Relaxed structures from a DFT study of interstitial H in amorphous In-Ga-Zn oxide (In:Ga:Zn = 2:2:1)

They can include metastable forms and reference structures, such as a clean host or a free molecule. Learned potentials proposed many of the starting structures, and made any amorphous part.

A periodic cell (Ga28In28O98Zn14), relaxed in r2SCAN:
168
Lattice="13.0712 0 0 0 13.0712 0 0 0 13.0712" pbc="T T T"
O 12.756 6.277 0.089
O 1.28 3.952 0.245
O 7.603 7.165 0.207
O 7.237 12.633 0.155
Ga 11.072 10.349 0.331
Ga 1.567 5.816 0.378
O 1.381 11.947 0.442
In 10.948 5.081 0.567
O 3.516 5.729 0.619
O 8.846 4.169 0.697
In 10.936 0.931 0.936
Ga 7.68 5.522 0.862
O 7.213 10.098 0.889
O 10.155 11.827 1.01
O 11.648 3.213 1.124
In 6.041 8.438 1.077
O 12.419 9.315 1.067
O 4.366 9.952 1.249
Ga 1.014 10.299 1.156
O 6.501 1.974 1.273
In 5.747 11.591 1.342
O 4.28 0.028 1.423
O 3.941 3.097 1.37
Ga 4.849 1.676 2.034
Zn 4.556 4.894 1.971
In 12.623 7.537 2.068
O 6.534 5.134 2.176
O 1.202 6.301 2.222
O 10.859 6.422 2.229
In 8.143 2.748 2.348
O 9.398 1.172 2.381
In 8.767 12.208 2.537
O 2.002 9.543 2.574
O 12.166 1.025 2.694
O 0.04 11.232 2.728
In 12.796 3.019 2.76
O 5.21 8.06 2.92
Ga 3.84 9.441 3.02
O 6.817 12.083 3.109
O 1.57 3.557 3.386
Ga 0.241 12.861 3.446
Ga 1.99 5.37 3.587
O 3.795 5.415 3.655
O 1.915 0.458 3.816
O 4.442 1.537 3.819
O 9.361 4.376 3.77
Ga 10.043 6.14 3.82
Ga 0.83 10.046 3.933
O 12.766 8.605 4.044
O 4.526 11.028 3.993
O 7.009 2.99 4.072
Zn 3.674 12.754 4.056
In 7.245 5.042 4.234
O 8.383 6.878 4.178
O 9.927 12.072 4.227
Zn 2.675 2.257 4.259
Zn 10.875 0.661 4.442
O 12.026 3.612 4.607
In 4.541 7.05 4.696
O 3.34 8.711 4.723
Ga 6.269 11.43 4.86
Zn 5.993 1.709 5.069
O 12.59 0.078 5.156
Ga 10.286 3.526 5.208
O 11.05 6.771 5.2
O 7.694 10.273 5.246
O 1.362 5.613 5.267
O 1.398 10.964 5.356
O 9.775 1.825 5.497
O 5.845 5.602 5.567
Ga 11.768 8.459 5.552
In 8.516 8.252 5.749
Zn 0.516 3.778 5.753
O 6.328 13.05 5.805
O 10.26 9.429 5.893
In 3.336 10.409 5.99
In 9.317 11.333 6.026
In 1.334 0.037 6.122
O 1.917 2.347 6.14
O 3.393 12.657 6.154
O 6.543 8.065 6.386
O 4.917 2.315 6.693
O 9.996 4.589 6.667
O 5.356 10.78 6.669
O 3.986 6.971 6.952
In 2.043 5.928 7.141
In 11.392 6.074 7.184
Ga 5.784 6.586 7.194
O 12.468 7.931 7.238
O 0.05 4.819 7.375
Ga 3.236 2.647 7.467
Zn 6.198 3.449 7.499
Ga 6.353 9.542 7.516
In 4.998 12.938 7.54
In 9.585 1.569 7.577
O 9.28 12.565 7.647
O 9.177 7.172 7.702
O 8.043 2.999 7.84
O 2.563 9.768 7.773
O 11.661 2.016 7.915
O 8.06 9.956 8.121
O 2.901 4.302 8.167
O 6.674 5.392 8.195
O 0.979 12.946 8.156
In 8.835 5.008 8.423
In 3.525 8.271 8.779
Ga 12.607 0.726 8.863
O 3.422 1.527 8.921
O 5.576 8.513 8.86
Ga 12.452 8.802 8.883
In 12.422 3.703 8.986
O 2.045 6.841 8.984
Ga 9.048 8.572 8.952
O 6.524 0.04 9.145
Zn 8.058 11.781 9.079
O 10.966 5.342 9.169
In 2.01 11.186 9.223
O 4.083 11.868 9.182
O 10.685 9.251 9.348
O 0.054 10.414 9.279
O 5.785 3.227 9.441
Zn 7.274 1.85 9.588
O 9.341 1.768 9.745
O 0.28 2.056 10.021
Ga 6.249 4.916 10.029
In 2.549 5.125 10.14
O 11.616 12.879 10.058
Zn 2.027 1.179 10.168
Zn 11.333 10.922 10.19
O 8.094 4.846 10.436
O 4.885 6.044 10.415
Zn 4.49 2.257 10.453
O 0.462 4.647 10.539
O 12.89 7.868 10.466
O 8.125 8.172 10.536
Ga 5.309 12.101 10.544
O 2.818 9.268 10.551
Zn 6.245 8.848 10.657
O 6.672 10.797 10.72
O 9.266 11.827 10.687
Ga 10.049 0.428 10.807
O 1.637 12.464 10.894
In 11.978 6.061 11.036
O 3.609 3.779 11.326
Ga 1.417 8.26 11.299
O 7.264 2.418 11.543
In 9.164 3.27 11.511
O 5.068 0.713 11.585
O 11.169 3.976 11.662
O 2.144 6.608 11.765
O 12.058 11.068 12.037
In 13.008 2.879 12.065
Zn 4.207 6.529 12.127
Ga 9.02 7.804 12.105
O 4.315 11.331 12.066
Ga 0.214 12.425 12.093
O 2.275 1.632 12.213
O 10.199 6.46 12.17
O 5.046 8.358 12.22
In 8.163 10.996 12.276
O 9.768 1.363 12.354
Ga 3.638 9.657 12.409
Ga 6.62 1.173 12.645
O 9.644 9.452 12.632
O 12.561 0.928 12.685
In 3.111 12.891 12.733
Ga 2.935 3.217 12.93
O 1.87 9.179 12.901

A periodic cell (Ga28HIn28O98Zn14, charge +1), relaxed in r2SCAN:
169
Lattice="13.0712 0 0 0 13.0712 0 0 0 13.0712" pbc="T T T"
O 7.474 12.668 0.018
O 12.755 6.258 0.059
O 1.29 3.907 0.176
Ga 7.343 5.396 0.352
Ga 1.524 5.789 0.367
O 7.778 7.197 0.417
Ga 11.121 10.427 0.403
O 1.418 11.996 0.405
O 8.78 4.182 0.477
In 10.852 5.074 0.536
O 3.426 5.462 0.654
O 7.155 10.105 0.746
In 11.089 1.02 1.021
In 6.133 8.36 1.117
O 12.481 9.349 1.052
Ga 1.086 10.333 1.14
In 5.695 11.562 1.117
O 10.348 11.948 1.117
O 6.481 1.895 1.214
O 11.594 3.244 1.185
O 4.271 0 1.312
O 4.412 9.84 1.264
O 3.936 3.028 1.373
Ga 4.845 1.605 2.006
Zn 4.61 4.786 2.041
O 6.584 4.979 2.014
In 12.646 7.548 2.006
O 9.336 1.33 2.145
In 8.059 2.929 2.197
O 1.238 6.333 2.202
O 10.915 6.413 2.202
In 8.735 12.4 2.36
O 2.046 9.565 2.583
O 0.067 11.259 2.696
O 12.194 1.119 2.812
In 12.82 3.145 2.767
O 6.779 12.166 2.893
O 5.308 8.048 2.984
Ga 3.895 9.393 3.048
O 1.606 3.654 3.395
Ga 0.217 12.859 3.483
Ga 2.099 5.47 3.579
O 9.336 4.391 3.707
O 3.912 5.473 3.709
Ga 9.959 6.159 3.694
O 4.41 1.491 3.786
O 1.865 0.49 3.871
Ga 0.826 10.044 3.903
O 6.964 3 3.985
O 12.729 8.616 4.021
O 4.528 11.057 4.03
O 8.3 6.874 4.082
Zn 3.604 12.753 4.108
Zn 2.675 2.289 4.207
In 7.152 5.046 4.166
O 9.747 12.194 4.163
Zn 10.873 0.658 4.494
O 12.033 3.73 4.607
Ga 6.241 11.71 4.606
In 4.741 7.067 4.834
O 3.43 8.692 4.75
Zn 5.912 1.843 5.087
Ga 10.272 3.575 5.135
O 1.392 5.708 5.236
O 10.794 6.867 5.22
O 12.529 13.027 5.203
O 1.402 10.973 5.314
O 9.767 1.877 5.449
O 7.424 10.525 5.417
Ga 11.701 8.505 5.504
Zn 0.574 3.855 5.698
O 6.144 0.049 5.791
O 6.063 5.626 5.79
O 10.133 9.425 5.807
In 8.691 7.864 5.864
In 3.31 10.393 5.996
In 9.3 11.344 5.952
In 1.308 0.053 6.125
O 1.903 2.377 6.1
O 3.345 12.649 6.181
O 6.665 8.062 6.412
O 4.905 2.682 6.553
O 9.996 4.597 6.643
O 4.064 7.002 6.937
Ga 6.632 9.801 6.992
In 2.135 6.01 7.085
In 11.44 6.053 7.136
O 5.105 10.678 7.129
O 12.408 7.958 7.176
O 0.093 4.848 7.342
Ga 3.256 2.744 7.369
In 9.519 1.6 7.508
Ga 5.854 6.753 7.532
Zn 6.121 3.682 7.577
O 9.254 12.588 7.576
In 4.896 12.857 7.604
O 2.4 9.771 7.746
O 9.161 7.12 7.819
O 11.605 2.001 7.876
O 7.966 2.983 7.857
O 8.101 9.938 8.115
O 2.848 4.346 8.164
O 0.995 12.99 8.181
In 8.845 4.967 8.395
O 6.64 5.416 8.525
In 3.563 8.418 8.698
Ga 12.56 0.733 8.817
O 3.529 1.56 8.764
In 12.4 3.696 8.898
O 2.103 6.921 8.938
Ga 12.474 8.767 8.858
O 5.534 7.979 9.014
Ga 9.03 8.573 9.031
Zn 8.016 11.748 8.968
O 11.017 5.346 9.124
O 6.499 13.035 9.105
O 0.016 10.404 9.271
In 1.962 11.132 9.286
O 3.929 11.968 9.321
O 10.71 9.169 9.372
Zn 7.224 1.78 9.53
O 5.764 3.176 9.555
O 9.357 1.7 9.721
Zn 2.032 1.056 9.822
O 0.317 2.07 9.919
O 11.677 12.831 10.05
In 2.336 5.181 10.075
Zn 11.355 10.829 10.229
Ga 6.554 4.603 10.388
O 8.397 4.704 10.401
O 12.967 7.838 10.429
Zn 4.308 2.318 10.499
O 0.381 4.65 10.506
O 2.846 9.315 10.54
Ga 5.295 12.042 10.544
Ga 10.037 0.275 10.609
Zn 6.229 8.72 10.642
O 9.26 11.697 10.554
O 8.174 8.277 10.667
O 6.589 10.69 10.653
O 1.627 12.54 10.898
In 11.938 6.089 11.005
O 3.73 4.201 11.255
Ga 1.484 8.249 11.29
O 5.12 0.658 11.525
O 7.372 2.34 11.508
In 9.264 3.171 11.505
O 11.205 3.881 11.673
O 2.228 6.607 11.775
O 2.67 1.853 11.895
In 0.03 2.903 11.937
O 6.131 5.367 12.009
O 12.059 11.106 12.046
O 10.229 6.489 12.139
In 8.126 10.857 12.12
Ga 0.204 12.457 12.09
Zn 4.327 6.262 12.228
O 5.018 8.181 12.232
O 4.366 11.3 12.154
O 9.775 1.046 12.335
Ga 9.053 7.84 12.258
Ga 3.699 9.58 12.45
Ga 6.574 1.152 12.594
In 3.113 12.982 12.6
H 8.974 0.593 12.698
O 12.627 1.007 12.675
O 9.701 9.513 12.714
Ga 3.074 3.469 12.89
O 1.905 9.177 12.896

A periodic cell (Ga28HIn28O98Zn14, charge +1), relaxed in HSE06:
169
Lattice="13.0712 0 0 0 13.0712 0 0 0 13.0712" pbc="T T T"
O 7.474 12.653 0.022
O 1.285 3.897 0.121
O 12.738 6.247 0.053
Ga 7.33 5.401 0.349
Ga 1.504 5.774 0.353
O 7.762 7.201 0.404
Ga 11.12 10.432 0.404
O 1.436 11.998 0.406
O 8.764 4.188 0.492
In 10.842 5.074 0.54
O 3.398 5.456 0.634
O 7.142 10.093 0.723
In 11.094 1.02 1.032
In 6.122 8.365 1.103
O 12.481 9.357 1.063
Ga 1.095 10.338 1.149
In 5.723 11.563 1.13
O 10.368 11.948 1.15
O 6.478 1.894 1.211
O 11.588 3.251 1.2
O 4.308 0.003 1.276
O 3.937 3.032 1.339
O 4.419 9.869 1.261
Ga 4.832 1.613 1.983
Zn 4.583 4.795 2.024
O 6.557 5.009 2.005
In 12.636 7.551 1.993
O 9.334 1.33 2.137
In 8.051 2.914 2.189
O 1.208 6.325 2.19
O 10.924 6.41 2.204
In 8.771 12.403 2.393
O 2.057 9.568 2.585
O 0.093 11.261 2.704
O 12.191 1.11 2.822
In 12.776 3.136 2.798
O 6.822 12.134 2.894
O 5.292 8.049 2.955
Ga 3.909 9.415 3.043
O 1.571 3.644 3.369
Ga 0.221 12.857 3.494
Ga 2.057 5.454 3.568
O 9.344 4.406 3.723
O 3.864 5.484 3.681
Ga 9.978 6.164 3.702
O 4.395 1.509 3.76
O 1.866 0.475 3.89
Ga 0.839 10.038 3.905
O 6.979 3.028 3.97
O 12.729 8.624 4.024
O 4.544 11.073 4.022
In 7.163 5.074 4.124
O 8.33 6.887 4.088
Zn 3.62 12.77 4.145
Zn 2.643 2.285 4.198
O 9.767 12.201 4.188
Zn 10.889 0.662 4.539
O 12.017 3.711 4.63
Ga 6.251 11.719 4.606
O 3.456 8.713 4.746
In 4.702 7.057 4.794
Zn 5.887 1.88 5.068
Ga 10.255 3.589 5.157
O 1.397 5.682 5.244
O 10.816 6.858 5.227
O 12.549 13.018 5.214
O 1.416 10.956 5.321
O 7.438 10.554 5.429
O 9.782 1.888 5.48
Ga 11.705 8.499 5.505
Zn 0.561 3.845 5.718
O 6.062 5.697 5.708
O 6.109 0.071 5.767
O 10.131 9.411 5.803
In 8.707 7.841 5.878
In 3.32 10.386 6.003
In 9.32 11.328 5.954
In 1.314 0.027 6.137
O 1.904 2.373 6.099
O 3.342 12.637 6.199
O 4.896 2.739 6.535
O 6.714 8.072 6.461
O 9.986 4.625 6.651
O 4.059 6.989 6.917
Ga 6.659 9.813 6.989
In 2.155 5.981 7.077
O 5.127 10.683 7.099
In 11.439 6.059 7.154
O 12.392 7.962 7.185
O 0.074 4.846 7.348
Ga 3.255 2.741 7.364
In 9.523 1.591 7.526
Ga 5.847 6.756 7.509
Zn 6.138 3.64 7.609
O 9.271 12.587 7.556
In 4.908 12.825 7.598
O 9.183 7.125 7.832
O 2.44 9.778 7.76
O 11.595 2.009 7.905
O 7.988 2.977 7.871
O 8.108 9.948 8.13
O 2.816 4.328 8.17
O 0.986 13.001 8.184
In 8.847 4.97 8.396
O 6.645 5.411 8.491
In 3.541 8.385 8.706
Ga 12.56 0.743 8.829
O 3.529 1.565 8.757
In 12.393 3.702 8.898
O 2.092 6.896 8.915
Ga 12.473 8.768 8.864
O 5.494 7.932 9.03
Ga 9.042 8.585 9.035
Zn 8.043 11.762 8.961
O 11.014 5.342 9.132
O 6.504 13.025 9.083
O 0.043 10.391 9.275
In 1.981 11.12 9.302
O 3.937 11.965 9.312
O 10.717 9.189 9.373
Zn 7.232 1.765 9.554
O 5.782 3.176 9.575
O 9.358 1.69 9.735
Zn 2.028 1.054 9.818
O 0.309 2.079 9.933
O 11.664 12.834 10.039
In 2.298 5.176 10.073
Zn 11.388 10.84 10.23
Ga 6.556 4.627 10.371
O 8.394 4.695 10.39
O 12.962 7.832 10.43
Zn 4.315 2.31 10.491
O 0.349 4.654 10.503
O 2.832 9.299 10.534
Ga 5.298 12.029 10.539
Ga 10.038 0.273 10.629
Zn 6.227 8.708 10.629
O 9.246 11.71 10.57
O 8.183 8.275 10.664
O 6.58 10.676 10.665
O 1.625 12.537 10.898
In 11.925 6.096 11.009
O 3.709 4.22 11.233
Ga 1.473 8.252 11.299
O 5.154 0.637 11.509
O 7.392 2.314 11.524
In 9.251 3.172 11.505
O 11.178 3.879 11.694
O 2.2 6.605 11.767
O 2.729 1.834 11.877
In 13.058 2.907 11.935
O 6.131 5.37 11.995
O 10.227 6.496 12.149
In 8.114 10.856 12.115
O 12.06 11.127 12.06
O 4.347 11.293 12.131
Ga 0.219 12.464 12.108
Zn 4.308 6.252 12.213
O 5.002 8.177 12.242
Ga 9.049 7.847 12.263
O 9.786 1.04 12.35
Ga 3.698 9.582 12.455
Ga 6.581 1.132 12.6
In 3.13 12.97 12.59
H 8.988 0.593 12.71
O 12.627 1.012 12.685
O 9.694 9.523 12.721
Ga 3.068 3.467 12.861
O 1.904 9.19 12.892

A periodic cell (Ga28HIn28O98Zn14, charge +1), relaxed in r2SCAN:
169
Lattice="13.0712 0 0 0 13.0712 0 0 0 13.0712" pbc="T T T"
O 12.768 6.25 0.089
O 7.385 12.624 0.13
O 1.331 3.875 0.183
O 7.697 7.149 0.312
Ga 7.344 5.349 0.428
Ga 1.497 5.744 0.428
Ga 11.129 10.388 0.379
O 1.463 11.938 0.398
O 8.786 4.177 0.535
In 10.859 5.087 0.55
O 3.427 5.549 0.722
In 11.032 0.988 0.938
O 7.225 10.122 0.87
O 10.286 11.908 1.018
O 11.656 3.258 1.132
O 12.487 9.327 1.062
O 6.525 1.936 1.219
In 6.191 8.393 1.185
Ga 1.09 10.308 1.163
In 5.691 11.577 1.151
O 4.26 0.025 1.339
O 4.427 9.843 1.292
O 3.977 3.051 1.374
Ga 4.89 1.615 2.012
In 12.641 7.54 2.043
Zn 4.584 4.801 2.091
O 6.541 5.029 2.054
O 10.9 6.42 2.215
O 9.404 1.287 2.272
In 8.128 2.872 2.254
O 1.205 6.287 2.257
In 8.687 12.368 2.284
O 2.049 9.545 2.61
O 12.183 1.092 2.738
O 0.08 11.253 2.695
In 12.837 3.098 2.752
O 6.746 12.222 2.932
O 5.313 8.039 3.013
Ga 3.899 9.388 3.077
O 1.617 3.633 3.41
Ga 0.205 12.867 3.465
Ga 2.09 5.451 3.634
O 9.358 4.359 3.725
Ga 9.98 6.129 3.723
O 4.418 1.49 3.786
O 3.904 5.466 3.763
O 1.857 0.484 3.888
Ga 0.821 10.047 3.917
O 6.965 2.985 3.992
O 12.727 8.616 4.031
O 8.316 6.845 4.096
O 4.515 11.051 4.051
O 9.743 12.125 4.076
Zn 3.6 12.754 4.118
Zn 2.688 2.277 4.243
In 7.165 5.025 4.186
Zn 10.811 0.642 4.358
O 12.065 3.707 4.593
Ga 6.23 11.71 4.627
O 3.439 8.679 4.777
In 4.751 7.056 4.874
Zn 5.909 1.821 5.096
Ga 10.314 3.538 5.149
O 10.824 6.861 5.226
O 12.496 13.053 5.166
O 1.412 5.693 5.296
O 7.422 10.522 5.422
O 1.368 10.951 5.353
O 9.796 1.844 5.452
Ga 11.705 8.511 5.518
Zn 0.589 3.824 5.71
O 6.124 0.037 5.824
O 6.09 5.597 5.824
O 10.131 9.418 5.813
In 8.703 7.849 5.87
In 9.315 11.35 5.895
In 3.292 10.383 6.012
In 1.268 0.035 6.127
O 1.924 2.365 6.132
O 3.32 12.629 6.201
O 6.676 8.051 6.426
O 4.906 2.709 6.53
O 10.076 4.596 6.631
O 4.087 6.972 6.968
Ga 6.646 9.8 6.999
In 11.523 6.04 7.12
O 5.097 10.643 7.133
In 2.177 5.949 7.152
O 12.424 7.971 7.187
Ga 3.29 2.71 7.399
O 0.153 4.819 7.369
In 9.549 1.573 7.515
Zn 6.19 3.7 7.481
O 9.275 12.558 7.537
Ga 5.88 6.751 7.568
In 4.888 12.809 7.627
O 8.023 3.03 7.806
O 9.188 7.113 7.811
O 2.398 9.755 7.773
O 11.62 2.018 7.924
O 2.89 4.293 8.246
O 8.085 9.929 8.153
O 0.983 12.998 8.194
In 8.928 4.969 8.381
O 6.702 5.412 8.528
In 3.576 8.418 8.721
O 3.555 1.505 8.779
Ga 12.553 0.732 8.865
In 12.458 3.698 8.941
Ga 12.467 8.787 8.869
O 2.181 6.873 9.008
O 5.54 7.965 9.043
Ga 9.047 8.563 9.02
Zn 8.102 11.758 8.98
O 11.078 5.364 9.112
O 6.521 12.987 9.107
O 0.021 10.416 9.29
In 1.968 11.145 9.29
O 10.709 9.195 9.374
O 3.968 11.917 9.358
Zn 7.248 1.732 9.514
O 5.785 3.133 9.472
O 9.28 1.619 9.679
Zn 2.035 1.074 9.854
O 0.32 2.06 9.978
O 11.66 12.85 10.097
In 2.433 5.138 10.157
Zn 11.339 10.869 10.229
Ga 6.676 4.5 10.283
O 8.48 4.711 10.409
O 12.973 7.837 10.429
Zn 4.408 2.222 10.497
O 0.458 4.643 10.543
O 8.181 8.194 10.626
Zn 6.284 8.764 10.612
O 2.855 9.311 10.574
O 9.28 11.722 10.611
Ga 5.354 12.044 10.565
Ga 10.035 0.327 10.748
O 6.635 10.689 10.751
O 1.649 12.531 10.905
In 11.97 6.073 11.015
Ga 1.47 8.262 11.299
O 3.861 4.141 11.364
O 5.214 0.651 11.546
O 7.334 2.435 11.495
In 9.304 3.141 11.53
O 11.235 3.974 11.646
O 2.196 6.602 11.812
O 2.727 1.806 11.873
In 13.033 2.898 12.001
H 5.221 4.665 12.006
O 6.098 5.178 11.991
O 12.101 11.069 12.049
Ga 0.231 12.436 12.103
O 10.259 6.502 12.16
Ga 9.048 7.814 12.22
In 8.179 10.911 12.212
O 4.394 11.322 12.182
O 9.891 1.27 12.299
O 5.062 8.273 12.254
Zn 4.078 6.686 12.475
Ga 3.692 9.643 12.466
Ga 6.708 1.161 12.605
In 3.131 12.965 12.621
O 9.698 9.473 12.704
O 12.746 0.984 12.763
Ga 3.073 3.36 12.899
O 1.929 9.138 12.929

A periodic cell (Ga28HIn28O98Zn14, charge +1), relaxed in HSE06:
169
Lattice="13.0712 0 0 0 13.0712 0 0 0 13.0712" pbc="T T T"
O 1.325 3.867 0.127
O 12.746 6.243 0.084
O 7.402 12.602 0.148
O 7.685 7.153 0.307
Ga 7.341 5.356 0.432
Ga 1.467 5.728 0.418
Ga 11.128 10.4 0.382
O 1.482 11.942 0.402
O 8.777 4.186 0.556
In 10.854 5.094 0.556
O 3.387 5.544 0.707
O 7.201 10.097 0.837
In 11.041 0.985 0.945
O 11.653 3.271 1.144
O 12.486 9.339 1.072
O 10.316 11.916 1.06
O 6.528 1.923 1.235
In 6.168 8.39 1.169
Ga 1.097 10.314 1.172
In 5.713 11.571 1.167
O 4.296 0.027 1.305
O 3.986 3.059 1.335
O 4.425 9.871 1.289
Ga 4.875 1.625 1.991
O 6.516 5.064 2.045
In 12.628 7.55 2.037
Zn 4.559 4.816 2.072
O 9.399 1.294 2.245
O 1.167 6.282 2.247
O 10.905 6.423 2.218
In 8.124 2.864 2.254
In 8.717 12.378 2.306
O 2.057 9.544 2.612
O 12.181 1.087 2.749
O 0.109 11.256 2.704
In 12.796 3.092 2.774
O 6.786 12.178 2.933
O 5.29 8.039 2.984
Ga 3.908 9.409 3.072
O 1.585 3.623 3.379
Ga 0.214 12.869 3.47
Ga 2.046 5.436 3.619
O 9.365 4.376 3.736
O 3.854 5.477 3.733
Ga 9.996 6.137 3.732
O 4.404 1.51 3.763
O 1.861 0.47 3.905
Ga 0.835 10.043 3.921
O 6.983 3.018 3.985
O 12.725 8.63 4.034
O 4.529 11.065 4.047
O 8.344 6.858 4.109
O 9.755 12.141 4.097
Zn 2.656 2.273 4.229
In 7.171 5.058 4.151
Zn 3.618 12.771 4.158
Zn 10.835 0.641 4.407
O 12.054 3.69 4.61
Ga 6.239 11.713 4.63
In 4.704 7.047 4.833
O 3.457 8.7 4.773
Zn 5.888 1.856 5.076
Ga 10.3 3.553 5.165
O 10.847 6.857 5.231
O 12.52 13.037 5.175
O 1.415 5.668 5.299
O 7.434 10.546 5.438
O 1.386 10.935 5.36
O 9.815 1.856 5.477
Ga 11.707 8.509 5.52
Zn 0.579 3.812 5.724
O 6.077 5.68 5.739
O 6.089 0.058 5.798
O 10.127 9.407 5.81
In 8.717 7.83 5.89
In 9.33 11.336 5.891
In 3.305 10.377 6.021
In 1.276 0.003 6.138
O 1.931 2.365 6.127
O 3.319 12.619 6.218
O 4.906 2.75 6.524
O 6.723 8.064 6.482
O 10.08 4.63 6.63
O 4.076 6.967 6.949
Ga 6.67 9.813 7.005
In 2.194 5.921 7.139
In 11.535 6.044 7.131
O 5.12 10.654 7.107
O 12.409 7.976 7.195
Ga 3.291 2.709 7.392
O 0.144 4.814 7.373
In 9.547 1.568 7.528
Zn 6.216 3.63 7.532
Ga 5.866 6.75 7.54
O 9.286 12.56 7.511
In 4.899 12.785 7.621
O 8.064 3.048 7.795
O 9.202 7.118 7.829
O 2.439 9.764 7.787
O 11.606 2.028 7.951
O 2.873 4.281 8.247
O 8.089 9.939 8.176
O 0.975 13.006 8.194
In 8.941 4.971 8.376
O 6.695 5.401 8.494
In 3.55 8.381 8.73
O 3.558 1.513 8.773
Ga 12.553 0.741 8.87
In 12.452 3.701 8.939
Ga 12.463 8.784 8.877
O 2.161 6.848 8.981
Ga 9.055 8.572 9.029
Zn 8.132 11.773 8.97
O 11.081 5.361 9.113
O 5.499 7.915 9.06
O 6.522 12.966 9.091
O 0.051 10.396 9.302
In 1.986 11.132 9.308
O 3.97 11.921 9.349
O 10.714 9.215 9.372
O 5.821 3.115 9.507
Zn 7.247 1.69 9.586
O 9.264 1.597 9.68
Zn 2.031 1.068 9.844
O 0.312 2.066 9.988
In 2.393 5.134 10.147
O 11.637 12.847 10.066
Zn 11.371 10.877 10.23
Ga 6.682 4.53 10.255
O 8.483 4.688 10.39
O 12.959 7.829 10.433
Zn 4.414 2.208 10.497
O 0.427 4.644 10.534
O 8.188 8.198 10.632
Zn 6.276 8.74 10.602
O 2.838 9.292 10.569
O 9.258 11.734 10.632
Ga 5.353 12.026 10.559
Ga 10.034 0.323 10.755
O 6.614 10.664 10.764
O 1.648 12.531 10.907
In 11.952 6.072 11.019
O 3.843 4.186 11.343
Ga 1.449 8.27 11.309
O 5.26 0.626 11.532
O 7.366 2.396 11.534
In 9.299 3.139 11.542
O 11.215 3.982 11.664
O 2.155 6.603 11.801
O 2.799 1.797 11.853
In 12.995 2.899 12.001
H 5.24 4.677 11.993
O 6.119 5.165 11.975
O 12.1 11.097 12.062
Ga 0.249 12.443 12.125
O 10.252 6.508 12.169
Ga 9.045 7.824 12.233
In 8.155 10.897 12.202
O 4.372 11.317 12.161
O 9.948 1.289 12.289
O 5.033 8.255 12.271
Zn 4.028 6.671 12.443
Ga 3.689 9.645 12.473
Ga 6.716 1.132 12.631
In 3.146 12.958 12.614
O 9.692 9.486 12.716
O 12.758 0.99 12.774
Ga 3.073 3.376 12.868
O 1.923 9.154 12.924
